Relaxed structures from a DFT study of the Σ75 (7-51)[11-2] symmetric tilt grain boundary in CsCl-type IrAl

They can include metastable forms and reference structures, such as a clean host or a free molecule. Learned potentials proposed many of the starting structures, and made any amorphous part.

One form of the boundary (70 Al and 70 Ir atoms), relaxed in r2SCAN:
140
Lattice="7.3328 0 0 3.6664 10.584 0 0 0 25.1586" pbc="T T T"
Ir 9.812 8.411 0.123
Al 4.916 9.22 0.294
Ir 7.342 10.083 0.38
Al 6.145 0.347 0.525
Ir 1.226 1.215 0.7
Al 3.656 2.099 0.87
Ir 6.136 2.912 0.987
Al 8.579 3.792 1.205
Ir 3.673 4.637 1.409
Al 6.102 5.499 1.681
Ir 8.59 6.303 1.83
Al 3.668 7.095 2.239
Ir 6.136 7.994 2.272
Al 8.596 8.76 2.438
Ir 3.683 9.662 2.492
Ir 4.949 0.805 2.645
Al 6.157 10.527 2.567
Al 7.303 1.761 2.991
Ir 2.431 2.584 3.051
Al 4.939 3.364 3.178
Ir 7.381 4.223 3.351
Ir 4.977 5.73 3.988
Al 2.468 4.899 4.369
Ir 1.277 0.494 4.637
Al 3.735 1.318 4.64
Ir 9.787 7.572 4.585
Al 4.926 8.44 4.636
Ir 7.41 9.384 4.633
Al 9.828 10.329 4.644
Al 7.269 6.763 4.862
Ir 7.343 4.355 5.848
Al 4.835 3.814 5.919
Ir 2.452 2.729 6.126
Al 7.278 1.871 6.201
Ir 4.969 0.894 6.611
Al 2.502 0.055 6.713
Al 8.608 8.877 6.844
Ir 3.694 9.717 6.79
Al 3.708 7.08 6.874
Ir 6.118 8.1 7.021
Ir 8.58 6.431 7.403
Al 6.087 5.624 7.567
Ir 3.683 4.754 7.899
Al 8.58 3.912 8
Ir 6.12 3.04 8.209
Al 3.654 2.232 8.346
Ir 1.222 1.346 8.53
Al 6.153 0.471 8.724
Ir 7.348 10.233 8.899
Al 4.914 9.346 8.978
Ir 9.797 8.522 9.154
Al 7.351 7.68 9.263
Ir 4.908 6.845 9.5
Al 2.436 6.006 9.663
Ir 7.33 5.148 9.89
Al 4.886 4.295 10.068
Ir 2.418 3.44 10.295
Al 7.322 2.617 10.433
Ir 4.888 1.775 10.608
Al 2.436 0.923 10.756
Ir 7.334 0.067 10.915
Al 8.565 9.792 11.073
Ir 6.119 8.946 11.228
Al 3.664 8.095 11.367
Ir 8.556 7.244 11.554
Al 6.111 6.396 11.76
Ir 3.664 5.551 11.933
Al 8.549 4.69 12.171
Ir 6.09 3.863 12.35
Al 3.644 3.029 12.567
Ir 1.187 2.173 12.702
Al 6.083 1.364 12.874
Ir 3.658 0.501 12.959
Al 4.854 10.237 13.104
Ir 9.773 9.369 13.279
Al 7.343 8.485 13.449
Ir 4.863 7.672 13.566
Al 2.42 6.792 13.785
Ir 7.326 5.947 13.988
Al 4.897 5.085 14.26
Ir 2.409 4.281 14.409
Al 7.332 3.489 14.818
Ir 4.864 2.59 14.851
Al 2.403 1.824 15.018
Al 4.842 0.057 15.146
Ir 7.316 0.922 15.071
Ir 6.05 9.779 15.224
Ir 8.569 8 15.63
Al 3.696 8.823 15.57
Al 6.06 7.22 15.758
Ir 3.618 6.361 15.93
Ir 6.022 4.854 16.568
Al 8.531 5.685 16.949
Al 1.171 0.255 17.223
Ir 3.589 1.2 17.212
Al 6.073 2.144 17.215
Ir 1.212 3.012 17.164
Al 7.264 9.266 17.219
Ir 9.722 10.09 17.216
Al 3.731 3.821 17.442
Ir 3.656 6.229 18.427
Al 6.164 6.77 18.499
Ir 8.547 7.855 18.705
Al 3.722 8.713 18.78
Ir 6.03 9.69 19.19
Al 8.497 10.529 19.292
Ir 7.305 0.867 19.369
Al 2.392 1.707 19.423
Al 7.291 3.504 19.454
Ir 4.882 2.484 19.6
Ir 2.419 4.153 19.983
Al 4.912 4.96 20.146
Ir 7.316 5.83 20.479
Al 2.419 6.672 20.579
Ir 4.879 7.544 20.788
Al 7.345 8.352 20.925
Ir 9.778 9.238 21.109
Al 4.846 10.113 21.304
Ir 3.652 0.351 21.479
Al 6.085 1.237 21.557
Ir 1.203 2.062 21.733
Al 3.648 2.904 21.842
Ir 6.091 3.739 22.079
Al 8.563 4.578 22.242
Ir 3.669 5.436 22.469
Al 6.114 6.289 22.647
Ir 8.581 7.144 22.874
Al 3.677 7.967 23.012
Ir 6.111 8.809 23.187
Al 8.564 9.661 23.336
Ir 3.665 10.517 23.495
Al 2.434 0.792 23.652
Ir 4.881 1.638 23.807
Al 7.335 2.489 23.947
Ir 2.443 3.339 24.134
Al 4.888 4.188 24.339
Ir 7.335 5.033 24.512
Al 2.45 5.894 24.751
Ir 4.909 6.721 24.93
Al 7.355 7.555 25.146

One form of the boundary (70 Al and 70 Ir atoms), relaxed in r2SCAN:
140
Lattice="7.3328 0 0 3.6664 10.584 0 0 0 25.1153" pbc="T T T"
Al 4.88 7.225 0.205
Ir 7.333 8.069 0.349
Al 9.784 8.92 0.528
Ir 4.899 9.775 0.677
Al 3.676 0.042 0.825
Ir 6.104 0.901 0.988
Al 1.2 1.752 1.16
Ir 3.661 2.588 1.31
Al 6.1 3.427 1.499
Ir 8.534 4.274 1.656
Al 3.663 5.118 1.871
Ir 6.119 5.96 2.069
Al 8.543 6.838 2.252
Ir 3.686 7.658 2.431
Al 6.143 8.484 2.624
Ir 8.57 9.359 2.707
Al 3.703 10.181 2.888
Ir 2.483 0.466 3.011
Al 4.908 1.335 3.274
Ir 7.323 2.163 3.368
Al 2.436 3.032 3.566
Ir 4.895 3.895 3.761
Al 7.318 4.738 4.019
Ir 2.441 5.595 4.055
Al 4.929 6.379 4.429
Ir 7.361 7.227 4.551
Al 9.828 7.978 4.864
Ir 4.935 8.862 4.851
Al 7.402 9.738 4.982
Ir 9.831 10.509 5.024
Al 1.354 0.889 5.157
Ir 3.729 1.818 5.439
Ir 8.527 3.451 5.723
Al 3.535 4.442 5.893
Al 5.979 3.19 5.964
Al 8.458 5.807 6.844
Al 4.979 0.525 7.085
Ir 7.345 1.384 7.052
Al 6.09 7.568 7.055
Ir 8.589 8.463 7.132
Al 3.722 9.352 7.101
Ir 6.173 10.253 7.1
Ir 3.646 6.598 7.5
Ir 6.169 5.052 7.945
Al 3.685 4.192 8.396
Ir 1.249 3.396 8.48
Al 6.079 2.617 8.687
Ir 3.671 1.68 8.835
Al 1.279 0.86 9.017
Al 7.375 9.659 9.222
Ir 9.8 10.51 9.173
Ir 4.911 8.851 9.348
Al 9.799 7.949 9.407
Ir 7.363 7.178 9.67
Al 4.916 6.331 9.766
Ir 2.466 5.51 10.14
Al 7.353 4.675 10.194
Ir 4.904 3.791 10.547
Al 2.435 2.964 10.664
Ir 7.333 2.09 10.89
Al 4.885 1.237 10.995
Ir 2.453 0.38 11.199
Al 3.695 10.1 11.325
Ir 8.572 9.271 11.488
Al 6.138 8.401 11.584
Ir 3.697 7.592 11.779
Al 8.554 6.755 11.955
Ir 6.121 5.887 12.153
Al 3.664 5.07 12.35
Ir 8.549 4.208 12.551
Al 6.119 3.359 12.762
Ir 3.666 2.515 12.907
Al 1.215 1.664 13.086
Ir 6.1 0.809 13.235
Al 7.323 10.542 13.382
Ir 4.895 9.683 13.545
Al 9.799 8.832 13.718
Ir 7.338 7.996 13.868
Al 4.899 7.157 14.057
Ir 2.465 6.31 14.214
Al 7.336 5.466 14.429
Ir 4.88 4.624 14.626
Al 2.456 3.746 14.81
Ir 7.313 2.926 14.989
Al 4.856 2.1 15.182
Ir 2.429 1.225 15.264
Al 7.296 0.403 15.446
Ir 8.516 10.118 15.569
Al 6.092 9.249 15.832
Ir 3.676 8.421 15.926
Al 8.563 7.552 16.124
Ir 6.104 6.689 16.318
Ir 8.558 4.988 16.612
Al 3.681 5.846 16.577
Al 6.07 4.205 16.987
Ir 3.638 3.357 17.108
Ir 6.065 1.722 17.409
Al 1.172 2.606 17.421
Al 3.598 0.846 17.54
Ir 1.168 0.075 17.581
Al 9.645 9.695 17.715
Ir 7.271 8.766 17.997
Ir 2.472 7.133 18.281
Al 7.464 6.141 18.451
Al 5.021 7.394 18.522
Al 2.541 4.777 19.402
Al 4.909 3.016 19.612
Ir 3.655 9.2 19.609
Al 6.02 10.059 19.643
Ir 4.826 0.331 19.658
Al 7.277 1.232 19.659
Ir 2.41 2.121 19.69
Ir 7.353 3.986 20.058
Ir 4.83 5.532 20.503
Al 7.314 6.392 20.954
Ir 9.75 7.188 21.038
Al 4.921 7.967 21.245
Ir 7.328 8.904 21.393
Al 9.721 9.724 21.575
Ir 1.199 0.073 21.731
Al 3.625 0.925 21.779
Ir 6.088 1.732 21.906
Al 1.2 2.635 21.965
Ir 3.636 3.406 22.227
Al 6.083 4.253 22.323
Ir 8.533 5.073 22.697
Al 3.646 5.909 22.752
Ir 6.095 6.793 23.105
Al 8.564 7.62 23.221
Ir 3.666 8.494 23.448
Al 6.114 9.347 23.553
Ir 8.547 10.204 23.756
Al 7.305 0.484 23.883
Ir 2.427 1.313 24.045
Al 4.862 2.183 24.141
Ir 7.302 2.992 24.336
Al 2.445 3.829 24.512
Ir 4.878 4.697 24.711
Al 7.335 5.513 24.908
Ir 2.45 6.376 25.108

One form of the boundary (70 Al and 70 Ir atoms), relaxed in r2SCAN:
140
Lattice="7.3328 0 0 3.6664 10.584 0 0 0 25.1118" pbc="T T T"
Al 2.425 6.072 0.117
Ir 4.879 6.904 0.287
Al 7.319 7.763 0.491
Ir 9.777 8.604 0.623
Al 4.889 9.439 0.793
Ir 7.314 10.294 0.896
Al 6.116 0.564 1.049
Ir 1.191 1.435 1.246
Al 3.621 2.289 1.423
Ir 6.086 3.119 1.572
Al 8.524 3.979 1.795
Ir 3.656 4.82 1.963
Al 6.082 5.701 2.182
Ir 8.581 6.524 2.367
Al 3.683 7.342 2.649
Ir 6.127 8.197 2.739
Al 8.582 8.99 2.9
Ir 3.672 9.865 2.962
Al 2.49 0.142 3.091
Ir 4.928 0.973 3.178
Al 7.241 2.001 3.647
Ir 2.395 2.747 3.648
Al 4.888 3.584 3.83
Ir 7.309 4.538 3.973
Al 2.509 5.244 4.283
Ir 4.964 6.102 4.54
Ir 9.822 7.758 4.986
Ir 1.27 0.572 5.145
Al 4.968 8.614 5.1
Ir 7.429 9.492 5.112
Al 9.848 10.411 5.145
Al 3.852 1.536 5.232
Al 7.387 6.871 5.196
Ir 5.522 3.713 6.203
Al 7.988 4.322 6.24
Al 7.246 1.812 6.779
Ir 2.363 2.555 6.814
Al 3.807 6.712 6.989
Ir 4.976 0.74 7.163
Ir 3.73 9.552 7.248
Al 6.178 10.509 7.179
Al 8.645 8.724 7.297
Ir 6.157 7.898 7.414
Ir 8.615 6.221 7.819
Al 6.148 5.375 8.004
Ir 3.749 4.531 8.345
Al 8.607 3.725 8.661
Ir 6.111 2.83 8.797
Al 3.677 2.035 8.887
Ir 1.237 1.132 9.068
Al 6.184 0.262 9.238
Al 4.931 9.128 9.439
Ir 7.359 10.01 9.38
Al 7.383 7.471 9.722
Ir 9.815 8.334 9.652
Ir 4.954 6.655 9.978
Al 2.5 5.824 10.105
Ir 7.358 4.97 10.407
Al 4.897 4.13 10.562
Ir 2.462 3.256 10.822
Al 7.347 2.413 10.95
Ir 4.908 1.559 11.132
Al 2.465 0.708 11.25
Ir 3.699 10.443 11.429
Al 8.601 9.573 11.571
Ir 6.151 8.744 11.729
Al 3.702 7.889 11.876
Ir 8.59 7.038 12.07
Al 6.119 6.225 12.249
Ir 3.685 5.36 12.454
Al 8.574 4.512 12.673
Ir 6.12 3.68 12.843
Al 3.681 2.821 13.047
Ir 1.222 1.98 13.179
Al 6.11 1.145 13.349
Ir 3.685 0.29 13.452
Al 4.883 10.02 13.605
Ir 9.809 9.149 13.802
Al 7.379 8.295 13.979
Ir 4.913 7.465 14.128
Al 2.476 6.605 14.351
Ir 7.343 5.764 14.519
Al 4.917 4.883 14.738
Ir 2.418 4.06 14.923
Al 7.316 3.242 15.205
Ir 4.872 2.387 15.295
Ir 7.327 0.719 15.518
Al 2.417 1.594 15.456
Al 8.51 10.442 15.646
Ir 6.071 9.611 15.734
Ir 8.604 7.837 16.204
Al 3.758 8.583 16.203
Al 6.111 7 16.385
Ir 3.69 6.046 16.529
Al 8.49 5.34 16.839
Ir 6.035 4.482 17.096
Ir 1.177 2.826 17.541
Al 1.151 0.173 17.701
Ir 3.57 1.092 17.668
Al 6.031 1.97 17.655
Ir 9.729 10.012 17.701
Al 3.612 3.712 17.752
Al 7.147 9.048 17.788
Al 3.012 6.262 18.796
Ir 5.477 6.871 18.759
Al 3.753 8.772 19.335
Ir 8.636 8.029 19.37
Al 7.193 3.872 19.545
Al 4.821 0.075 19.735
Ir 6.023 9.844 19.719
Ir 7.269 1.032 19.804
Al 2.354 1.859 19.853
Ir 4.842 2.686 19.97
Ir 2.384 4.363 20.375
Al 4.851 5.209 20.56
Ir 7.25 6.053 20.901
Al 2.392 6.859 21.217
Ir 4.888 7.754 21.353
Al 7.322 8.549 21.442
Ir 9.763 9.452 21.623
Al 4.815 10.322 21.794
Ir 3.64 0.574 21.936
Al 6.068 1.456 21.995
Ir 1.184 2.25 22.208
Al 3.617 3.113 22.278
Ir 6.045 3.929 22.534
Al 8.499 4.76 22.661
Ir 3.642 5.614 22.963
Al 6.102 6.454 23.118
Ir 8.537 7.328 23.378
Al 3.652 8.171 23.506
Ir 6.092 9.025 23.688
Al 8.534 9.876 23.806
Ir 7.3 0.141 23.985
Al 2.399 1.011 24.127
Ir 4.848 1.84 24.285
Al 7.297 2.695 24.432
Ir 2.41 3.546 24.626
Al 4.88 4.358 24.805
Ir 7.314 5.224 25.01

One form of the boundary (70 Al and 70 Ir atoms), relaxed in r2SCAN:
140
Lattice="7.3328 0 0 3.6664 10.584 0 0 0 25.1175" pbc="T T T"
Al 3.849 8.258 0.144
Ir 6.292 9.113 0.305
Al 8.732 9.96 0.468
Ir 0.174 0.228 0.636
Al 2.6 1.073 0.809
Ir 5.073 1.918 0.975
Al 7.518 2.752 1.143
Ir 2.619 3.583 1.285
Al 5.11 4.431 1.447
Ir 7.525 5.289 1.675
Al 2.626 6.151 1.846
Ir 5.089 6.983 2.016
Al 7.513 7.849 2.217
Ir 9.955 8.697 2.338
Al 5.078 9.522 2.546
Ir 7.521 10.401 2.676
Al 6.272 0.66 2.929
Ir 1.394 1.492 3.049
Al 3.839 2.337 3.264
Ir 6.318 3.211 3.394
Al 1.473 4.003 3.6
Ir 3.921 4.859 3.625
Ir 8.789 6.601 4.035
Al 6.293 5.801 4.062
Al 3.881 7.422 4.327
Ir 6.27 8.273 4.41
Al 8.717 9.057 4.681
Ir 3.814 9.913 4.697
Al 2.682 0.204 4.94
Ir 5.072 1.118 5.13
Al 7.461 2.067 5.44
Ir 2.657 2.725 5.544
Al 5.171 3.778 5.67
Al 2.902 5.368 5.727
Ir 7.681 4.616 5.751
Ir 9.908 7.699 6.705
Al 4.985 8.425 6.809
Ir 1.277 0.478 6.923
Ir 7.403 9.323 6.886
Al 9.851 10.29 6.862
Al 7.292 6.725 7.18
Ir 4.737 5.643 7.585
Al 2.154 4.785 7.968
Al 4.644 3.135 8.215
Ir 7.063 4.038 8.195
Ir 2.298 2.358 8.489
Al 7.142 1.604 8.574
Ir 4.796 0.661 8.765
Al 6.089 10.363 8.925
Ir 3.588 9.53 9.014
Al 8.504 8.639 9.056
Al 3.481 7.009 9.305
Ir 6 7.841 9.286
Ir 8.378 6.18 9.741
Al 5.9 5.342 9.893
Ir 3.489 4.502 10.135
Al 8.377 3.605 10.288
Ir 5.917 2.767 10.519
Al 3.504 1.924 10.621
Ir 1.06 1.05 10.824
Al 5.961 0.205 10.925
Ir 7.183 9.934 11.147
Al 4.743 9.089 11.248
Ir 9.629 8.267 11.411
Al 7.154 7.425 11.597
Ir 4.708 6.589 11.773
Al 2.263 5.742 11.973
Ir 7.146 4.88 12.177
Al 4.701 4.037 12.355
Ir 2.266 3.183 12.52
Al 7.15 2.326 12.702
Ir 4.707 1.471 12.864
Al 2.268 0.624 13.027
Ir 10.825 10.356 13.195
Al 8.399 9.511 13.368
Ir 5.926 8.666 13.534
Al 3.481 7.832 13.702
Ir 8.38 7.001 13.843
Al 5.89 6.153 14.006
Ir 3.474 5.295 14.234
Al 8.373 4.433 14.404
Ir 5.911 3.601 14.575
Al 3.486 2.735 14.776
Ir 1.045 1.887 14.896
Al 5.921 1.062 15.104
Ir 3.478 0.183 15.235
Al 4.727 9.924 15.488
Ir 9.605 9.092 15.608
Al 7.16 8.247 15.823
Ir 4.681 7.373 15.953
Ir 7.078 5.725 16.184
Al 9.526 6.581 16.158
Ir 2.21 3.983 16.594
Al 4.706 4.783 16.62
Al 7.118 3.162 16.886
Ir 4.729 2.311 16.969
Al 2.282 1.527 17.239
Ir 7.186 0.671 17.256
Al 8.317 10.38 17.499
Ir 5.927 9.466 17.689
Al 3.539 8.517 17.999
Ir 8.342 7.859 18.103
Al 5.828 6.806 18.229
Al 8.097 5.216 18.285
Ir 3.319 5.968 18.309
Ir 1.091 2.885 19.264
Al 1.148 0.294 19.421
Ir 3.596 1.261 19.445
Al 6.015 2.159 19.367
Ir 9.722 10.106 19.482
Al 3.707 3.859 19.739
Ir 6.262 4.941 20.144
Al 8.846 5.799 20.526
Ir 3.936 6.546 20.754
Al 6.355 7.449 20.774
Ir 8.701 8.226 21.047
Al 3.857 8.98 21.133
Ir 6.204 9.923 21.324
Al 4.91 0.221 21.483
Ir 7.411 1.053 21.572
Al 2.496 1.945 21.615
Ir 4.999 2.743 21.844
Al 7.518 3.575 21.864
Ir 2.621 4.404 22.3
Al 5.099 5.242 22.451
Ir 7.51 6.082 22.694
Al 2.622 6.979 22.847
Ir 5.082 7.817 23.078
Al 7.495 8.66 23.18
Ir 9.94 9.534 23.383
Al 5.038 10.379 23.484
Ir 3.817 0.65 23.705
Al 6.256 1.495 23.807
Ir 1.371 2.317 23.97
Al 3.846 3.159 24.156
Ir 6.291 3.995 24.332
Al 8.737 4.842 24.532
Ir 3.854 5.704 24.735
Al 6.298 6.547 24.913
Ir 8.733 7.401 25.079

The cleaved cell (70 Al and 70 Ir atoms), relaxed in r2SCAN:
140
Lattice="7.3328 0 0 3.6664 10.584 0 0 0 38.1586" pbc="T T F"
Al 4.93 3.385 7.031
Ir 7.357 4.175 7.016
Al 7.328 1.68 7.241
Ir 2.449 2.59 7.307
Al 2.426 0.083 7.536
Ir 4.89 0.918 7.595
Al 8.542 8.949 7.847
Ir 3.655 9.831 7.923
Al 3.638 7.284 8.191
Ir 6.082 8.199 8.238
Al 6.083 5.671 8.535
Ir 8.546 6.465 8.519
Ir 3.715 4.78 8.836
Al 8.612 3.926 9.066
Ir 6.132 3.061 9.299
Al 3.68 2.203 9.398
Ir 1.213 1.37 9.632
Al 6.098 0.511 9.713
Ir 7.32 10.258 9.946
Al 4.868 9.395 10.041
Al 7.313 7.682 10.337
Ir 9.744 8.543 10.26
Ir 4.865 6.835 10.598
Al 2.417 6 10.684
Ir 7.305 5.138 10.98
Al 4.862 4.315 11.079
Ir 2.427 3.463 11.339
Al 7.318 2.62 11.493
Ir 4.875 1.794 11.658
Al 2.421 0.932 11.803
Ir 7.297 0.083 11.973
Al 8.524 9.82 12.119
Ir 6.088 8.955 12.284
Al 3.634 8.105 12.425
Ir 8.528 7.251 12.621
Al 6.089 6.394 12.823
Ir 3.636 5.549 12.997
Al 8.528 4.7 13.22
Ir 6.068 3.863 13.418
Al 3.631 3.038 13.616
Ir 1.174 2.187 13.756
Al 6.061 1.373 13.922
Ir 3.635 0.516 14.011
Al 4.83 10.248 14.148
Ir 9.748 9.379 14.335
Al 7.321 8.496 14.497
Ir 4.842 7.679 14.619
Al 2.399 6.8 14.831
Ir 7.307 5.953 15.054
Al 4.872 5.094 15.307
Ir 2.384 4.289 15.473
Ir 4.841 2.599 15.91
Al 7.305 3.496 15.862
Ir 7.299 0.935 16.12
Al 2.388 1.831 16.067
Al 4.825 0.07 16.195
Ir 6.035 9.79 16.27
Al 3.682 8.835 16.614
Ir 8.556 8.012 16.68
Al 6.04 7.236 16.809
Ir 3.6 6.373 16.979
Ir 5.997 4.869 17.617
Al 8.513 5.677 17.935
Ir 1.196 3.009 18.212
Al 1.165 0.259 18.269
Ir 3.581 1.207 18.261
Al 6.06 2.156 18.266
Al 7.254 9.278 18.265
Ir 9.716 10.1 18.261
Al 3.717 3.817 18.506
Ir 3.677 6.232 19.464
Al 6.187 6.765 19.542
Ir 8.56 7.861 19.732
Al 3.73 8.72 19.814
Ir 6.033 9.707 20.238
Al 8.497 10.54 20.337
Ir 7.307 0.878 20.414
Al 2.394 1.714 20.48
Al 7.302 3.503 20.514
Ir 4.885 2.489 20.652
Ir 2.437 4.157 21.027
Al 4.933 4.961 21.188
Ir 7.338 5.828 21.516
Al 2.437 6.673 21.605
Ir 4.896 7.549 21.816
Al 7.361 8.359 21.949
Ir 9.788 9.248 22.135
Al 4.849 10.134 22.347
Ir 3.661 0.365 22.529
Al 6.092 1.249 22.613
Ir 1.213 2.071 22.791
Al 3.66 2.909 22.907
Ir 6.111 3.735 23.131
Al 8.583 4.573 23.295
Ir 3.687 5.428 23.493
Al 6.14 6.281 23.668
Ir 8.6 7.15 23.883
Al 3.695 7.977 24.019
Ir 6.127 8.828 24.203
Al 8.574 9.687 24.364
Ir 3.67 10.541 24.538
Al 2.439 0.819 24.718
Ir 4.896 1.648 24.88
Al 7.347 2.496 25.046
Ir 2.464 3.336 25.211
Al 4.922 4.165 25.393
Ir 7.36 5.02 25.554
Al 2.482 5.87 25.75
Ir 4.922 6.709 25.901
Al 7.372 7.573 26.097
Ir 9.824 8.437 26.25
Al 4.928 9.27 26.436
Ir 7.374 10.133 26.586
Al 6.14 0.399 26.798
Ir 1.25 1.239 26.948
Al 3.687 2.087 27.18
Ir 6.146 2.91 27.279
Al 8.59 3.768 27.511
Ir 3.699 4.605 27.606
Al 6.163 5.459 27.832
Ir 8.608 6.321 27.924
Al 3.726 7.161 28.171
Ir 6.168 8.023 28.273
Al 8.619 8.856 28.502
Ir 3.71 9.729 28.605
Al 6.172 10.531 28.839
Ir 4.985 0.881 29.035
Al 7.378 1.743 29.418
Ir 2.532 2.547 29.406
Ir 7.4 4.269 29.638
Al 4.964 3.411 29.652
Al 2.516 5.033 30.022
Ir 4.96 5.919 29.951
Ir 9.849 7.561 30.283
Al 7.397 6.704 30.392
Ir 7.468 9.238 30.638
Al 4.982 8.344 30.689
Ir 1.262 0.219 30.931
Al 9.861 10.015 30.93
Al 3.573 1.063 31.143
